Relaxed crystal structures

Sr6Y3Cu8FeO22 (Pmm2), relaxed in r2SCAN+U:
{"group": "Pmm2", "cell": {"a": 3.776, "b": 11.378, "c": 11.433}, "sites": [["Sr", "2h", 0.5, 0.1688, 0.168], ["Sr", "2h", 0.5, 0.1817, 0.4925], ["Sr", "2h", 0.5, 0.1894, 0.8178], ["Y", "1d", 0.5, 0.5, 0.1556], ["Y", "1d", 0.5, 0.5, 0.4891], ["Y", "1d", 0.5, 0.5, 0.8245], ["Fe", "1a", 0, 0, -0.0176], ["Cu", "1a", 0, 0, 0.3321], ["Cu", "1a", 0, 0, 0.6545], ["Cu", "2g", 0, 0.3472, -0.0095], ["Cu", "2g", 0, 0.3489, 0.3234], ["Cu", "2g", 0, 0.3511, 0.656], ["O", "1a", 0, 0, 0.1424], ["O", "1c", 0.5, 0, 0.9262], ["O", "1c", 0.5, 0, 0.354], ["O", "1c", 0.5, 0, 0.6293], ["O", "2g", 0, 0.1602, 0.974], ["O", "2g", 0, 0.1632, 0.3334], ["O", "2g", 0, 0.1615, 0.6592], ["O", "2h", 0.5, 0.3751, -0.0107], ["O", "2h", 0.5, 0.375, 0.3229], ["O", "2h", 0.5, 0.3754, 0.6564], ["O", "2g", 0, 0.3717, 0.157], ["O", "2g", 0, 0.3741, 0.49], ["O", "2g", 0, 0.3738, 0.8227]]}
